Computed properties of LaScOTe2 (P4/nmm)

This crystal was built from LaInOSe2 (P4/nmm; itself a constructed crystal) by replacing In by Sc, then replacing Se by Te.

We optimised the atoms and lattice with plane-wave r2SCAN in VASP, keeping the symmetry. For comparison we relaxed it with PBEsol (VASP), the machine-learned potential MACE-MPA-0 and revTPSS (VASP).

Computing times, on virtual CPUs of a shared Intel Xeon server
Method | k-points | One run
r2SCAN (VASP) | 8×8×2 | 3.2 min on 4 CPUs
PBEsol (VASP) | 8×8×2 | 3.6 min on 2 CPUs
revTPSS (VASP) | 8×8×2 | 3.6 min on 12 CPUs
TASK (VASP) | 8×8×2 | 12 min on 1 CPU
MACE-MPA-0 | n/a | under 1 s on 1 CPU
One run is the wall time to compute the 10-atom cell from scratch, at fixed geometry with those k-points, plus any analysis of its bands, orbitals and charges, which differs between methods.

Optical values are for the mean permittivity over polarisations, from direct transitions, broadened by 0.1 eV or more, and lack excitons, local fields and phonons. They have a k-mesh of their own (12×12×4), which can leave them a few per cent off. In tests on known crystals, the index and extinction at 193 nm were typically 0.1 off, and at times 0.6. The density of states is a broadened average over interpolated bands, and can be 20% or more from the value at the Fermi level itself.

The crystal is tetragonal, P4/nmm (No. 129, origin choice 1), with a = 4.183 Å, c = 15.055 Å. Its sites are O 2a (0, 0, 0); Te 2c (1/2, 0, 0.4113), 2c (0, 1/2, 0.2046); Sc 2c (0, 1/2, 0.3839); La 2c (1/2, 0, 0.0783).

Property | Method and value
Formation energy (eV/atom) | r2SCAN gives −2.341, PBEsol gives −2.093, MACE-MPA-0 gives −2.146, revTPSS gives −2.118
Volume per atom (Å³) | r2SCAN gives 26.34, PBEsol gives 25.12, MACE-MPA-0 gives 25.95, revTPSS gives 25.91
Reflectance at 589 nm (%) | r2SCAN gives 34.1, PBEsol gives 38.9, revTPSS gives 37.0
Refractive index at 589 nm | r2SCAN gives 3.55, PBEsol gives 3.51, revTPSS gives 3.66
Extinction coefficient at 193 nm | r2SCAN gives 1.63, PBEsol gives 1.89, revTPSS gives 1.74
Bulk modulus (GPa) | MACE-MPA-0 gives 51
Density of states at E_F (states/eV per atom) | r2SCAN gives 0.24, PBEsol gives 0.27, revTPSS gives 0.26

It has no band gap in r2SCAN, and the states at the Fermi level are mainly Te p and Sc d. TASK in the program VASP disagrees on the band gap, giving 0.25 eV.

At 0 K, MACE-MPA-0 finds no imaginary vibration in a supercell of 40 atoms.